Relaxed structures from a DFT study of one NO molecule in amorphous SiOCN with 11% H (modelled as Si40O40N18C10H14)

They can include metastable forms, forms that only their symmetry keeps from distorting, and reference structures, such as a clean host or a free molecule. Many lattices were held, and may come from another functional. Learned potentials proposed many of the starting structures, and made any amorphous part.

A cell of the film with one added NO (10 C, 14 H, 19 N, 41 O and 40 Si atoms, net moment 1 μB), relaxed in r2SCAN+rVV10:
124
Lattice="11.6475 0.0188 0.1176 0.0186 11.5256 -0.0268 0.1177 -0.0266 11.4698" pbc="T T T"
O 0.179 4.114 0.32
H 6.271 3.088 0.37
Si 7.465 5.036 0.414
N 4.122 5.778 0.373
Si 5.274 7.078 0.602
C 9.342 5.101 0.731
O 11.631 6.914 0.72
O 7.48 9.297 0.718
Si 8.083 7.802 0.753
O 0.118 0.771 0.872
Si 10.373 3.557 0.931
Si 8.138 10.786 0.934
N 6.883 6.566 1.012
H 3.728 8.877 0.993
N 6.625 3.671 1.138
Si 11.264 10.786 1.259
C 4.451 8.37 1.64
Si 3.445 5.121 1.828
O 1.831 5.26 1.8
N 9.666 10.481 1.815
H 5.166 9.14 1.941
Si 0.75 6.486 2.022
O 7.223 0.059 2.051
O 4.04 3.639 2.135
N 9.091 7.656 2.116
O 0.72 10.246 2.174
Si 9.425 5.988 2.381
Si 5.619 3.338 2.524
H 11.362 2.205 2.739
C 10.622 3.015 2.755
N 1.722 7.762 2.793
Si 9.547 9.113 2.892
Si 3.48 7.669 3.038
O 5.685 1.808 3.077
H 9.691 2.565 3.136
O 3.89 6.081 3.055
O 8.329 5.165 3.265
C 11.007 5.991 3.258
Si 0.872 9.164 3.348
Si 6.426 0.384 3.432
O 5.39 10.658 3.652
O 5.963 4.351 3.757
N 10.91 8.78 3.883
O 8.296 9.318 3.917
Si 11.127 4.335 4.04
H 1.837 3.993 4.347
Si 7.076 5.389 4.263
O 6.729 6.99 4.272
O 1.616 9.942 4.548
Si 10.708 7.238 4.627
N 3.926 8.328 4.55
H 8.515 0.324 4.707
N 0.975 4.28 4.802
Si 7.748 8.135 4.909
Si 4.976 9.681 4.901
C 7.476 0.546 4.989
H 7.463 1.595 5.324
O 10.101 4.47 5.335
N 9.151 7.122 5.418
O 0.218 6.903 5.589
O 7.556 5.002 5.786
O 2.67 6.112 5.83
Si 1.141 5.59 5.913
C 6.603 9.225 5.919
Si 3.391 7.54 6.034
Si 2.271 10.161 5.993
N 3.954 10.571 5.98
Si 9.09 5.466 6.138
Si 7.106 11.025 6.479
O 1.413 11.354 6.744
O 4.777 7.198 6.772
N 2.377 8.655 6.909
O 5.807 0.197 7.324
O 5.756 3.253 7.281
Si 5.983 8.159 7.281
H 3.625 1.995 7.375
O 0.697 5.213 7.42
Si 4.576 10.71 7.592
N 6.787 2.966 7.738
O 8.223 11.052 7.651
N 9.568 5.24 7.771
H 2.268 3.026 7.865
C 2.844 2.131 8.135
O 6.901 7.049 8.098
Si 1.829 0.553 8.209
N 5.335 9.316 8.336
H 8.943 5.699 8.439
Si 11.099 4.976 8.543
Si 2.344 9.106 8.57
C 3.122 10.838 8.731
O 9.557 1.421 8.87
O 0.788 9.225 8.97
O 4.715 5.76 9.076
Si 8.9 11.448 9.066
O 10.021 10.278 9.182
N 11.593 3.481 9.315
Si 6.23 6.328 9.418
C 0.468 0.574 9.545
H 7.3 4.279 9.601
O 3.224 8.218 9.632
Si 10.797 2.004 9.742
O 11.088 6.025 9.799
Si 4.785 8.77 9.841
Si 11.505 10.365 9.782
Si 3.535 2.326 9.869
O 2.248 4.954 10.07
O 4.461 3.578 10.235
N 7.202 5.126 10.168
O 4.492 1.091 10.341
Si 3.873 5.094 10.296
Si 3.755 11.186 10.413
Si 1.156 3.797 10.459
N 5.797 7.607 10.485
H 6.951 11.235 10.583
C 7.97 0.062 10.744
H 7.882 1.141 10.929
N 2.106 2.417 10.876
O 4.787 10.046 10.867
O 9.267 7.513 10.985
Si 1.345 0.908 11.151
Si 10.463 6.388 11.248
O 10.148 2.353 11.259
O 11.491 9.946 11.342
O 2.531 11.338 11.465

A cell of the film with one added NO (10 C, 14 H, 19 N, 41 O and 40 Si atoms, net moment 1 μB), relaxed in r2SCAN+rVV10:
124
Lattice="11.6475 0.0188 0.1176 0.0186 11.5256 -0.0268 0.1177 -0.0266 11.4698" pbc="T T T"
O 2.335 11.386 0.022
O 0.104 4.142 0.346
H 6.191 3.111 0.391
Si 7.388 5.058 0.436
N 4.045 5.804 0.397
Si 5.197 7.102 0.625
O 11.552 6.942 0.743
O 7.4 9.32 0.736
C 9.264 5.125 0.753
Si 8.005 7.826 0.772
O 0.041 0.798 0.898
Si 10.297 3.583 0.954
N 6.806 6.587 1.032
H 3.651 8.899 1.017
Si 8.057 10.81 0.956
N 6.545 3.694 1.158
Si 11.183 10.814 1.284
C 4.374 8.393 1.665
O 1.751 5.29 1.821
N 9.584 10.507 1.84
Si 3.364 5.148 1.851
Si 0.67 6.516 2.045
H 5.087 9.164 1.965
O 7.136 0.079 2.069
N 9.012 7.681 2.137
O 3.959 3.666 2.155
O 0.637 10.273 2.201
Si 9.342 6.014 2.403
Si 5.538 3.362 2.543
H 11.29 2.235 2.765
C 10.547 3.042 2.778
N 1.643 7.79 2.818
Si 9.465 9.138 2.915
O 5.597 1.83 3.091
O 3.81 6.106 3.08
Si 3.401 7.694 3.063
H 9.619 2.588 3.161
O 8.249 5.19 3.29
C 10.926 6.022 3.28
Si 6.337 0.406 3.449
Si 0.791 9.19 3.375
O 5.304 10.678 3.671
O 5.884 4.372 3.776
N 10.828 8.807 3.909
O 8.213 9.337 3.939
Si 11.047 4.368 4.056
Si 6.995 5.406 4.292
O 6.648 7.008 4.301
H 1.755 3.983 4.396
N 3.847 8.352 4.577
O 1.534 9.966 4.578
H 8.421 0.337 4.709
Si 10.627 7.264 4.653
N 0.894 4.32 4.817
Si 7.668 8.156 4.934
Si 4.901 9.703 4.925
C 7.388 0.568 5.002
H 7.39 1.619 5.331
O 10.023 4.496 5.355
N 9.07 7.142 5.444
O 0.141 6.931 5.612
O 7.474 5.013 5.814
O 10.416 1.407 5.854
Si 1.065 5.62 5.936
O 2.596 6.134 5.857
C 6.526 9.251 5.942
Si 2.203 10.171 6.019
N 3.881 10.593 6.007
Si 3.32 7.561 6.061
Si 9.006 5.485 6.163
N 11.439 1.805 6.251
Si 7.028 11.055 6.498
O 4.705 7.224 6.799
O 1.343 11.355 6.784
N 2.306 8.672 6.938
O 5.733 0.229 7.346
Si 5.91 8.188 7.306
H 3.576 2.032 7.413
O 0.623 5.237 7.442
Si 4.505 10.741 7.618
O 8.149 11.085 7.667
N 9.495 5.262 7.794
H 2.202 3.05 7.893
O 6.828 7.077 8.123
Si 1.76 0.583 8.237
C 2.782 2.158 8.163
N 5.265 9.345 8.362
H 8.874 5.727 8.461
Si 11.026 5.001 8.567
Si 2.273 9.132 8.598
C 3.052 10.865 8.76
O 9.476 1.453 8.898
O 0.718 9.252 9
O 4.64 5.781 9.098
Si 8.826 11.475 9.085
O 9.951 10.309 9.194
N 11.52 3.511 9.343
Si 6.154 6.352 9.438
C 0.396 0.603 9.57
H 7.247 4.307 9.62
O 3.153 8.244 9.659
Si 10.725 2.032 9.763
O 11.012 6.054 9.821
Si 11.432 10.394 9.805
Si 3.464 2.35 9.9
Si 4.714 8.797 9.867
O 2.174 4.979 10.094
N 7.128 5.148 10.187
O 4.388 3.604 10.264
Si 3.799 5.119 10.321
O 4.417 1.115 10.381
Si 3.681 11.21 10.444
Si 1.082 3.823 10.486
N 5.722 7.629 10.507
H 6.875 11.259 10.601
C 7.895 0.084 10.764
N 2.033 2.443 10.905
O 4.713 10.069 10.896
H 7.809 1.163 10.95
O 9.189 7.537 11.005
Si 1.27 0.934 11.179
O 10.075 2.379 11.282
Si 10.386 6.414 11.27
O 11.406 9.977 11.366

A cell of the film with one added NO (10 C, 14 H, 19 N, 41 O and 40 Si atoms, net moment 1 μB), relaxed in r2SCAN+rVV10:
124
Lattice="11.8071 -0.0246 -0.1788 -0.0242 11.4162 0.0065 -0.1796 0.0069 11.4107" pbc="T T T"
O 10.585 7.389 -0.137
O 5.908 7.728 -0.057
Si 10.054 10.141 -0.101
C 0.747 0.807 0.048
C 2.26 3.492 0.049
Si 5.224 6.216 -0.035
Si 7.719 4.776 0.342
Si 9.023 7.568 0.293
C 3.335 6.589 0.355
Si 10.79 3.941 0.467
N 1.552 9.363 0.639
H 3.856 10.603 0.563
C 4.295 9.611 0.651
O 4.034 1.299 0.765
Si 1.29 2.344 1.103
N 6.12 5.104 1.053
Si 2.964 8.426 1.126
Si 2.655 5.119 1.327
H 5.151 9.651 1.337
C 9.199 4.334 1.379
N 10.857 10.03 1.416
Si 0.699 10.682 1.371
O 11.765 3.088 1.504
H 9.057 3.389 1.92
N 9.179 7.713 1.987
H 9.31 5.127 2.131
Si 3.879 1.669 2.331
O 2.321 2.225 2.397
Si 5.414 4.262 2.418
O 3.878 4.781 2.38
H 0.339 5.394 2.393
H 8.33 7.864 2.53
Si 10.47 8.744 2.503
O 5.156 2.635 2.56
C 1.382 5.536 2.671
O 2.706 8.103 2.699
O 1.283 11.107 2.838
O 0.024 7.937 2.892
Si 1.437 7.272 3.304
O 3.812 0.449 3.391
H 1.6 4.809 3.465
H 8.405 1.778 3.618
N 6.399 4.445 3.781
O 5.763 7.659 3.778
O 9.918 9.265 3.943
H 9.298 3.24 4.031
H 6.723 5.391 3.975
Si 2.355 0.062 4.074
C 8.621 2.478 4.44
N 4.79 7.665 4.428
H 1.68 2.32 4.578
O 10.372 0.277 4.892
O 1.558 7.568 4.907
O 2.562 10.088 4.897
Si 7.069 3.373 4.97
C 1.7 1.412 5.196
Si 10.447 10.108 5.207
H 0.641 1.159 5.334
Si 1.604 9.024 5.638
Si 9.56 1.474 5.672
O 6.033 2.327 5.684
H 8.852 7.59 5.713
O 0.138 9.691 5.717
O 7.532 4.431 6.079
H 0.743 6.345 6.163
N 8.096 7.114 6.196
O 9.494 9.765 6.473
O 10.69 2.261 6.555
O 9.975 5.076 6.623
O 8.501 0.732 6.67
Si 8.426 5.527 6.8
Si 2.342 1.953 6.879
N 0.767 5.698 6.943
N 6.822 9.782 6.942
O 3.904 1.581 7.02
O 2.386 3.577 7.055
O 5.603 7.357 7.133
O 2.082 8.714 7.127
Si 5.456 1.977 7.164
Si 7.057 8.078 7.169
Si 8.322 10.632 7.208
O 3.587 5.91 7.253
Si 2.223 5.098 7.579
Si 11.222 5.183 7.656
O 4.065 10.306 7.759
O 6.073 0.66 7.884
Si 11.517 2.15 7.957
Si 5.642 10.522 8.05
N 1.223 1.341 8.105
O 5.823 3.219 8.136
Si 4.607 6.709 8.253
O 7.998 5.39 8.353
Si 2.88 9.359 8.365
N -0.025 3.774 8.724
O 10.686 6.257 8.779
N 7.586 7.927 8.819
O 8.483 10.523 8.822
O 10.671 1.185 8.955
N 2.108 5.319 9.305
C 3.701 8.003 9.289
Si 7.32 6.378 9.448
N 1.772 10.228 9.393
Si 1.64 0.521 9.627
Si 5.849 3.913 9.589
C 5.53 5.732 9.572
Si 7.627 9.408 9.672
N 5.963 9.927 9.657
O 3.092 1.238 9.829
Si 1.004 4.271 10.12
Si 2.442 6.84 10.073
N 0.887 7.591 10.1
Si 11.316 6.581 10.24
O 11.055 9.809 10.188
Si 0.776 9.255 10.44
O 4.735 3.169 10.49
O 7.226 3.752 10.5
Si 4.873 8.907 10.54
Si 10.644 1.267 10.577
O 10.172 2.789 10.836
Si 3.473 2.335 10.956
N 8.008 6.272 11.013
O 9.484 0.287 11.121
N 8.48 9.166 11.121
N -0.165 5.092 11.168

A cell of the film with one added NO (10 C, 14 H, 19 N, 41 O and 40 Si atoms, net moment 1 μB), relaxed in r2SCAN+rVV10:
124
Lattice="11.8071 -0.0246 -0.1788 -0.0242 11.4162 0.0065 -0.1796 0.0069 11.4107" pbc="T T T"
O 10.58 7.387 -0.137
O 5.901 7.724 -0.053
Si 10.049 10.137 -0.097
C 2.253 3.489 0.05
Si 5.217 6.212 -0.035
C 0.74 0.804 0.05
Si 7.712 4.773 0.344
Si 9.019 7.564 0.297
C 3.33 6.585 0.356
Si 10.783 3.938 0.469
N 1.547 9.359 0.641
H 3.847 10.6 0.561
C 4.288 9.609 0.652
O 4.025 1.294 0.765
Si 1.283 2.341 1.104
N 6.114 5.101 1.054
Si 2.959 8.423 1.129
Si 2.649 5.116 1.328
H 5.146 9.655 1.336
C 9.193 4.331 1.38
N 10.852 10.026 1.42
Si 0.694 10.677 1.374
O 11.759 3.086 1.506
H 9.049 3.385 1.921
N 9.18 7.706 1.99
H 9.303 5.124 2.133
Si 3.872 1.664 2.331
O 2.315 2.221 2.398
Si 5.407 4.256 2.418
O 3.871 4.774 2.381
H 0.332 5.398 2.391
H 8.333 7.845 2.538
Si 10.466 8.74 2.507
O 5.149 2.629 2.559
C 1.375 5.535 2.67
O 2.706 8.097 2.701
O 1.279 11.102 2.841
O 0.023 7.941 2.907
Si 1.438 7.27 3.307
O 3.807 0.445 3.392
H 1.588 4.806 3.463
H 8.399 1.771 3.619
N 6.158 7.753 3.743
N 6.392 4.438 3.78
O 9.907 9.262 3.945
H 9.293 3.234 4.031
H 6.719 5.387 3.966
Si 2.351 0.056 4.077
O 5.138 7.948 4.269
C 8.615 2.472 4.44
H 1.675 2.314 4.579
O 10.369 0.272 4.897
O 1.571 7.561 4.91
O 2.561 10.083 4.901
Si 7.063 3.368 4.969
C 1.695 1.407 5.197
Si 10.441 10.101 5.208
H 0.636 1.153 5.336
Si 1.6 9.018 5.64
Si 9.555 1.47 5.674
O 6.028 2.324 5.686
H 8.832 7.592 5.707
O 0.132 9.679 5.713
O 7.527 4.428 6.078
H 0.737 6.341 6.163
N 8.078 7.114 6.192
O 9.49 9.76 6.477
O 10.682 2.26 6.557
O 9.967 5.082 6.621
O 8.496 0.728 6.672
Si 8.417 5.526 6.798
Si 2.335 1.95 6.88
N 0.76 5.696 6.944
N 6.816 9.782 6.945
O 3.898 1.579 7.022
O 2.379 3.575 7.056
O 5.59 7.363 7.139
O 2.076 8.713 7.13
Si 5.45 1.975 7.166
Si 7.046 8.078 7.175
Si 8.318 10.629 7.212
O 3.58 5.907 7.256
Si 2.216 5.095 7.581
Si 11.214 5.181 7.656
O 4.059 10.304 7.763
O 6.066 0.66 7.889
Si 11.51 2.148 7.958
N 1.216 1.339 8.107
O 5.816 3.218 8.136
Si 5.636 10.522 8.054
Si 4.599 6.708 8.256
O 7.99 5.39 8.352
Si 2.873 9.357 8.369
N -0.034 3.772 8.725
O 10.678 6.255 8.78
N 7.584 7.925 8.82
O 8.478 10.52 8.825
O 10.664 1.183 8.957
N 2.101 5.316 9.306
C 3.693 8.001 9.293
N 1.765 10.226 9.396
Si 7.315 6.376 9.45
Si 1.633 0.519 9.629
Si 5.843 3.912 9.591
C 5.524 5.73 9.573
Si 7.623 9.405 9.676
N 5.958 9.923 9.66
O 3.085 1.236 9.829
Si 0.997 4.269 10.121
Si 2.435 6.838 10.076
N 0.881 7.588 10.101
Si 11.31 6.578 10.24
O 11.049 9.807 10.191
Si 0.769 9.252 10.443
O 4.729 3.166 10.491
O 7.22 3.751 10.501
Si 4.867 8.904 10.543
Si 10.638 1.263 10.579
O 10.166 2.785 10.838
Si 3.466 2.332 10.956
N 8.002 6.27 11.014
O 9.478 0.283 11.125
N 8.474 9.162 11.125
N -0.173 5.089 11.169

A cell of the film with one added NO (10 C, 14 H, 19 N, 41 O and 40 Si atoms, net moment 1 μB), relaxed in r2SCAN+rVV10:
124
Lattice="11.8071 -0.0246 -0.1788 -0.0242 11.4162 0.0065 -0.1796 0.0069 11.4107" pbc="T T T"
O 10.579 7.383 -0.144
O 5.899 7.722 -0.058
Si 10.048 10.134 -0.103
C 0.741 0.799 0.048
C 2.251 3.485 0.047
Si 5.216 6.21 -0.038
Si 7.712 4.771 0.341
Si 9.018 7.562 0.289
C 3.329 6.581 0.351
Si 10.784 3.935 0.467
H 3.835 10.596 0.543
N 1.543 9.351 0.642
C 4.281 9.609 0.64
O 4.03 1.293 0.762
Si 1.285 2.336 1.103
N 6.115 5.101 1.055
Si 2.961 8.418 1.129
Si 2.647 5.111 1.322
H 5.135 9.66 1.327
C 9.193 4.33 1.378
N 10.85 10.024 1.415
Si 0.694 10.674 1.371
O 11.76 3.082 1.504
H 9.05 3.387 1.922
N 9.181 7.704 1.982
H 9.305 5.125 2.128
Si 3.877 1.662 2.329
O 2.319 2.216 2.395
Si 5.406 4.253 2.416
O 3.869 4.763 2.373
H 0.333 5.393 2.394
H 8.337 7.852 2.532
Si 10.473 8.733 2.498
O 5.158 2.625 2.559
C 1.377 5.529 2.669
O 2.716 8.089 2.702
O 1.281 11.098 2.838
O 0.03 7.933 2.888
Si 1.442 7.267 3.303
O 6.807 9.855 3.338
O 3.812 0.441 3.39
H 1.594 4.799 3.46
H 8.415 1.804 3.605
N 6.379 4.445 3.787
O 9.919 9.252 3.938
H 6.693 5.391 3.998
N 7.128 10.783 3.964
Si 2.353 0.052 4.072
H 9.297 3.263 4.056
C 8.619 2.489 4.441
H 1.674 2.309 4.577
O 10.359 0.274 4.881
O 1.558 7.564 4.907
O 2.567 10.079 4.897
Si 7.059 3.37 4.97
C 1.695 1.401 5.194
Si 10.438 10.105 5.198
H 0.637 1.146 5.331
Si 1.597 9.021 5.635
Si 9.55 1.47 5.668
O 6.027 2.319 5.684
H 8.857 7.591 5.736
O 0.133 9.695 5.707
O 7.516 4.429 6.082
H 0.736 6.339 6.162
N 8.086 7.109 6.191
O 9.486 9.76 6.465
O 10.685 2.252 6.551
O 9.964 5.069 6.619
O 8.497 0.73 6.673
Si 8.416 5.522 6.798
Si 2.335 1.943 6.877
N 0.758 5.687 6.938
N 6.81 9.777 6.937
O 3.897 1.574 7.018
O 2.378 3.568 7.054
O 5.588 7.353 7.129
O 2.069 8.713 7.127
Si 5.449 1.97 7.164
Si 7.042 8.071 7.162
Si 8.314 10.628 7.201
O 3.577 5.901 7.252
Si 2.214 5.089 7.577
Si 11.212 5.173 7.652
O 4.056 10.3 7.759
O 6.066 0.654 7.884
Si 11.51 2.141 7.954
N 1.216 1.332 8.104
O 5.816 3.212 8.135
Si 5.633 10.517 8.051
Si 4.598 6.703 8.249
O 7.992 5.384 8.353
Si 2.871 9.352 8.366
N -0.034 3.765 8.722
O 10.679 6.249 8.775
N 7.577 7.922 8.813
O 8.475 10.514 8.815
O 10.664 1.178 8.955
N 2.099 5.311 9.302
C 3.692 7.995 9.286
Si 7.312 6.374 9.445
N 1.766 10.221 9.396
Si 1.633 0.514 9.627
Si 5.842 3.908 9.588
C 5.523 5.726 9.57
Si 7.621 9.401 9.668
N 5.956 9.92 9.655
O 3.085 1.232 9.829
Si 0.996 4.263 10.117
Si 2.435 6.833 10.071
N 0.881 7.584 10.097
Si 11.31 6.574 10.235
O 11.049 9.803 10.187
Si 0.77 9.246 10.442
O 4.727 3.166 10.489
O 7.218 3.747 10.5
Si 4.864 8.9 10.537
Si 10.638 1.26 10.577
O 10.166 2.782 10.837
Si 3.467 2.329 10.954
N 8 6.268 11.01
O 9.477 0.28 11.12
N 8.472 9.16 11.118
N -0.173 5.085 11.166

A cell of the film with one added NO (10 C, 14 H, 19 N, 41 O and 40 Si atoms, net moment 1 μB), relaxed in r2SCAN+rVV10:
124
Lattice="11.8071 -0.0246 -0.1788 -0.0242 11.4162 0.0065 -0.1796 0.0069 11.4107" pbc="T T T"
O 10.578 7.382 -0.142
O 5.899 7.721 -0.058
Si 10.049 10.133 -0.101
C 0.741 0.799 0.05
C 2.252 3.484 0.048
Si 5.216 6.209 -0.037
Si 7.712 4.77 0.343
Si 9.017 7.562 0.291
C 3.329 6.58 0.353
Si 10.784 3.934 0.469
H 3.838 10.596 0.545
N 1.544 9.351 0.643
C 4.282 9.608 0.641
O 4.034 1.295 0.764
Si 1.286 2.336 1.104
N 6.115 5.1 1.056
Si 2.962 8.418 1.13
Si 2.647 5.11 1.323
H 5.138 9.656 1.328
C 9.194 4.329 1.379
N 10.851 10.023 1.417
Si 0.695 10.673 1.372
O 11.761 3.082 1.506
H 9.051 3.386 1.924
N 9.181 7.705 1.985
H 9.305 5.124 2.13
Si 3.879 1.662 2.33
O 2.32 2.215 2.396
Si 5.406 4.254 2.418
O 3.868 4.762 2.374
H 0.333 5.395 2.394
H 8.339 7.841 2.541
Si 10.473 8.734 2.501
O 5.159 2.625 2.563
C 1.377 5.53 2.67
O 2.716 8.091 2.703
O 1.282 11.097 2.839
O 0.029 7.934 2.893
Si 1.442 7.267 3.304
O 3.813 0.441 3.391
N 6.808 9.814 3.367
H 1.592 4.8 3.462
H 8.421 1.812 3.599
N 6.377 4.448 3.791
O 7.098 10.865 3.775
O 9.917 9.254 3.94
H 6.686 5.396 4.005
Si 2.354 0.053 4.073
H 9.297 3.27 4.064
C 8.619 2.491 4.441
H 1.677 2.311 4.578
O 10.356 0.274 4.879
O 1.559 7.564 4.908
O 2.567 10.08 4.898
Si 7.058 3.37 4.971
C 1.696 1.402 5.195
Si 10.44 10.106 5.199
H 0.637 1.148 5.331
Si 1.598 9.022 5.637
Si 9.549 1.47 5.668
O 6.027 2.317 5.683
H 8.847 7.585 5.72
O 0.135 9.697 5.707
O 7.516 4.426 6.086
H 0.735 6.339 6.164
N 8.087 7.106 6.194
O 9.488 9.762 6.466
O 10.684 2.249 6.553
O 9.964 5.066 6.621
O 8.493 0.727 6.667
Si 8.417 5.52 6.801
Si 2.335 1.943 6.879
N 0.758 5.686 6.94
N 6.812 9.776 6.939
O 3.898 1.573 7.02
O 2.378 3.568 7.055
O 5.588 7.355 7.13
O 2.068 8.714 7.128
Si 5.45 1.969 7.164
Si 7.043 8.07 7.162
Si 8.314 10.627 7.203
O 3.577 5.901 7.253
Si 2.214 5.089 7.579
Si 11.212 5.172 7.653
O 4.056 10.299 7.76
O 6.066 0.652 7.884
Si 11.509 2.14 7.956
Si 5.635 10.515 8.05
N 1.216 1.331 8.105
O 5.818 3.211 8.135
Si 4.598 6.703 8.25
O 7.993 5.383 8.356
Si 2.871 9.352 8.367
N -0.034 3.764 8.723
O 10.679 6.248 8.777
N 7.578 7.921 8.814
O 8.476 10.515 8.817
O 10.664 1.177 8.957
N 2.099 5.31 9.304
C 3.692 7.995 9.287
Si 7.312 6.374 9.447
N 1.766 10.221 9.398
Si 1.634 0.513 9.628
Si 5.843 3.908 9.588
C 5.523 5.725 9.57
Si 7.621 9.4 9.669
N 5.957 9.919 9.655
O 3.085 1.231 9.83
Si 0.996 4.263 10.119
Si 2.435 6.832 10.073
N 0.88 7.583 10.099
Si 11.31 6.573 10.237
O 11.049 9.802 10.188
Si 0.77 9.246 10.443
O 4.727 3.166 10.488
O 7.218 3.746 10.502
Si 4.865 8.899 10.538
Si 10.638 1.259 10.579
O 10.166 2.78 10.839
Si 3.467 2.329 10.955
N 8 6.267 11.012
O 9.478 0.279 11.122
N 8.473 9.16 11.12
N -0.173 5.084 11.168

A cell of the film with one added NO (10 C, 14 H, 19 N, 41 O and 40 Si atoms, net moment 1 μB), relaxed in r2SCAN+rVV10:
124
Lattice="11.8071 -0.0246 -0.1788 -0.0242 11.4162 0.0065 -0.1796 0.0069 11.4107" pbc="T T T"
O 10.58 7.38 -0.132
O 5.903 7.717 -0.052
Si 10.055 10.127 -0.101
Si 5.218 6.206 -0.03
C 0.742 0.797 0.055
C 2.252 3.483 0.056
Si 7.713 4.766 0.35
Si 9.018 7.559 0.298
C 3.331 6.578 0.361
Si 10.782 3.931 0.475
N 1.549 9.352 0.648
H 3.853 10.593 0.571
C 4.29 9.6 0.658
O 4.027 1.294 0.774
Si 1.283 2.335 1.11
N 6.115 5.097 1.063
Si 2.963 8.415 1.139
Si 2.647 5.109 1.331
H 5.147 9.635 1.342
C 9.192 4.323 1.387
N 10.852 10.022 1.42
Si 0.696 10.672 1.378
O 7.157 0.539 1.483
O 11.758 3.078 1.511
H 9.047 3.377 1.925
N 9.175 7.707 1.991
H 9.303 5.115 2.141
N 7.365 11.02 2.146
Si 3.871 1.663 2.34
O 2.313 2.217 2.405
Si 5.406 4.252 2.426
O 3.869 4.763 2.382
H 0.332 5.386 2.402
H 8.327 7.88 2.527
Si 10.469 8.735 2.507
O 5.152 2.625 2.575
C 1.376 5.526 2.678
O 2.711 8.087 2.71
O 1.28 11.096 2.846
O 0.023 7.929 2.895
Si 1.436 7.264 3.31
O 3.809 0.441 3.398
H 1.595 4.798 3.469
H 8.411 1.787 3.618
N 6.381 4.444 3.796
O 9.918 9.253 3.947
H 6.697 5.39 4.005
Si 2.352 0.05 4.082
H 9.293 3.249 4.051
C 8.616 2.48 4.447
H 1.673 2.307 4.586
O 10.362 0.271 4.891
O 1.554 7.561 4.914
O 2.563 10.076 4.905
Si 7.06 3.367 4.978
C 1.695 1.399 5.203
Si 10.441 10.102 5.207
H 0.637 1.144 5.341
Si 1.597 9.017 5.645
Si 9.552 1.467 5.676
O 6.027 2.317 5.691
H 8.855 7.585 5.738
O 0.134 9.691 5.72
O 7.521 4.423 6.09
H 0.737 6.335 6.17
N 8.088 7.104 6.2
O 9.489 9.757 6.474
O 10.684 2.25 6.561
O 9.967 5.067 6.628
O 8.494 0.723 6.673
Si 8.419 5.519 6.807
Si 2.336 1.941 6.886
N 0.76 5.686 6.949
N 6.815 9.773 6.947
O 3.898 1.571 7.028
O 2.379 3.566 7.061
O 5.59 7.35 7.138
O 2.073 8.708 7.134
Si 5.45 1.967 7.172
Si 7.044 8.068 7.169
Si 8.316 10.623 7.21
O 3.579 5.898 7.261
Si 2.215 5.087 7.587
Si 11.214 5.172 7.662
O 4.059 10.296 7.766
O 6.068 0.651 7.892
Si 11.511 2.139 7.963
N 1.217 1.331 8.113
O 5.817 3.208 8.143
Si 5.637 10.513 8.056
Si 4.6 6.7 8.258
O 7.994 5.38 8.362
Si 2.875 9.349 8.373
N -0.033 3.763 8.731
O 10.681 6.248 8.785
N 7.579 7.918 8.821
O 8.479 10.512 8.824
O 10.665 1.175 8.961
N 2.1 5.308 9.312
C 3.695 7.993 9.296
N 1.77 10.219 9.402
Si 7.314 6.37 9.454
Si 1.636 0.511 9.634
Si 5.844 3.904 9.597
C 5.524 5.722 9.578
Si 7.622 9.397 9.674
N 5.958 9.918 9.664
O 3.087 1.229 9.838
Si 0.996 4.261 10.126
Si 2.438 6.829 10.081
N 0.883 7.58 10.108
Si 11.311 6.571 10.246
O 11.054 9.797 10.19
Si 0.775 9.243 10.448
O 4.729 3.162 10.498
O 7.219 3.743 10.509
Si 4.868 8.897 10.547
Si 10.639 1.257 10.583
O 10.163 2.777 10.844
Si 3.467 2.327 10.963
N 8.002 6.263 11.019
O 9.48 0.273 11.124
N 8.477 9.157 11.123
N -0.174 5.081 11.175
